Relaxed structures: P-3m1 MgCl2(0001) on Pnma SrGd2O4(100)

4 cells of MgCl2(0001) on 1 of SrGd2O4(100), with [11-20] along [010]; the film is strained by −4.3% and −4.5% in the plane and +3.8% along its normal. The learned potential PET-MAD placed the film on the substrate, for up to three pairs of terminations. DFT then relaxed up to 6 Å on each side of the interface, with the rest of the substrate held and the rest of the film rigid, and the same atoms of each slab alone.

The interface (32 Cl, 16 Gd, 16 Mg, 32 O and 8 Sr atoms), relaxed in r2SCAN+rVV10:
104
Lattice="3.4505 0 0 0 11.9805 0 0 0 56" pbc="T T F"
Sr 0.867 7.939 6.58
O 2.589 9.642 6.814
O 2.587 6.229 7.493
Gd 0.861 10.694 8.024
O 0.863 0.871 8.204
Gd 0.864 4.712 8.225
O 2.589 3.558 8.814
O 0.864 8.555 9.006
Gd 2.588 1.353 9.466
Gd 2.589 7.381 9.632
O 2.588 11.008 9.569
O 0.861 5.789 10.089
O 0.863 2.147 10.983
Sr 0.864 10.271 11.321
Sr 2.588 4.106 11.369
O 2.588 8.071 11.713
O 2.588 11.764 12.521
Gd 0.863 7.316 13
Gd 0.863 1.348 13.085
O 0.863 5.039 13.104
O 2.588 2.597 13.725
O 0.863 9.384 13.939
O 2.588 6.941 14.56
Gd 2.588 10.633 14.579
Gd 2.588 4.664 14.664
O 0.863 0.216 15.143
O 0.863 3.839 15.986
Sr 2.588 1.79 16.345
Sr 0.863 7.78 16.346
O 2.588 9.829 16.705
O 2.588 6.207 17.548
Gd 0.863 10.654 18.027
O 0.863 0.951 18.131
Gd 0.863 4.642 18.112
O 2.588 3.394 18.752
O 0.863 8.587 18.966
Gd 2.588 7.338 19.607
O 2.588 11.03 19.587
Gd 2.588 1.326 19.691
O 0.863 5.774 20.17
O 0.862 2.141 21.006
Sr 0.862 10.093 21.336
Sr 2.587 4.271 21.378
O 2.587 8.167 21.738
O 2.586 11.746 22.629
Gd 0.861 1.377 23.075
O 0.861 5.01 23.152
Gd 0.861 7.341 23.237
O 2.586 2.56 23.752
O 0.861 9.535 23.905
Gd 2.586 10.681 24.533
O 2.586 6.892 24.582
Gd 2.586 4.705 24.73
O 0.86 0.244 25.255
O 0.859 3.687 25.972
Sr 2.584 1.917 26.127
Cl 0.849 6.873 28.462
Cl 2.574 9.984 28.472
Cl 0.849 1.009 28.725
Cl 2.575 3.887 28.733
Mg 2.574 7.903 29.822
Mg 0.849 4.965 30.034
Mg 0.849 10.897 29.975
Mg 2.574 1.997 30.257
Cl 0.849 8.893 31.302
Cl 2.574 6.001 31.419
Cl 2.574 11.867 31.459
Cl 0.848 2.992 31.626
Cl 2.567 1.954 34.619
Cl 0.842 4.949 34.619
Cl 2.567 7.944 34.619
Cl 0.842 10.939 34.619
Mg 0.842 2.952 36.046
Mg 2.567 5.947 36.046
Mg 0.842 8.943 36.046
Mg 2.567 11.938 36.046
Cl 0.841 0.957 37.471
Cl 2.566 3.952 37.471
Cl 0.841 6.947 37.471
Cl 2.566 9.942 37.471
Cl 2.567 1.954 40.682
Cl 0.842 4.949 40.682
Cl 2.567 7.944 40.682
Cl 0.842 10.939 40.682
Mg 0.842 2.952 42.109
Mg 2.567 5.947 42.109
Mg 0.842 8.943 42.109
Mg 2.567 11.938 42.109
Cl 0.841 0.957 43.535
Cl 2.566 3.952 43.535
Cl 0.841 6.947 43.535
Cl 2.566 9.942 43.535
Cl 2.562 1.962 46.697
Cl 0.837 4.957 46.697
Cl 2.562 7.953 46.697
Cl 0.837 10.948 46.697
Mg 0.836 2.96 48.124
Mg 2.562 5.955 48.124
Mg 0.836 8.95 48.124
Mg 2.562 11.945 48.124
Cl 0.838 0.964 49.557
Cl 2.563 3.959 49.557
Cl 0.838 6.955 49.557
Cl 2.563 9.95 49.557

The strained slab of P-3m1 MgCl2(0001) alone (32 Cl and 16 Mg atoms), relaxed in r2SCAN+rVV10:
48
Lattice="3.4505 0 0 0 11.9805 0 0 0 34.56" pbc="T T F"
Cl 0.821 0.958 6.803
Cl 2.546 3.954 6.804
Cl 0.823 6.947 6.804
Cl 2.548 9.946 6.805
Mg 2.546 1.959 8.236
Mg 0.824 4.953 8.236
Mg 2.548 7.949 8.237
Mg 0.822 10.945 8.239
Cl 0.823 2.956 9.663
Cl 2.549 5.951 9.662
Cl 0.823 8.945 9.662
Cl 2.548 11.943 9.665
Cl 2.551 1.959 12.819
Cl 0.826 4.954 12.819
Cl 2.551 7.95 12.819
Cl 0.826 10.945 12.819
Mg 0.826 2.958 14.245
Mg 2.551 5.953 14.245
Mg 0.826 8.948 14.245
Mg 2.551 11.943 14.245
Cl 0.825 0.962 15.671
Cl 2.55 3.957 15.671
Cl 0.825 6.952 15.671
Cl 2.55 9.948 15.671
Cl 2.551 1.959 18.882
Cl 0.826 4.954 18.882
Cl 2.551 7.95 18.882
Cl 0.826 10.945 18.882
Mg 0.826 2.958 20.309
Mg 2.551 5.953 20.309
Mg 0.826 8.948 20.309
Mg 2.551 11.943 20.309
Cl 0.825 0.962 21.734
Cl 2.55 3.957 21.734
Cl 0.825 6.952 21.734
Cl 2.55 9.948 21.734
Cl 2.546 1.968 24.896
Cl 0.821 4.963 24.896
Cl 2.546 7.958 24.896
Cl 0.821 10.953 24.896
Mg 0.82 2.965 26.324
Mg 2.546 5.96 26.324
Mg 0.82 8.955 26.324
Mg 2.546 11.95 26.324
Cl 0.822 0.97 27.757
Cl 2.547 3.965 27.757
Cl 0.822 6.96 27.757
Cl 2.547 9.955 27.757
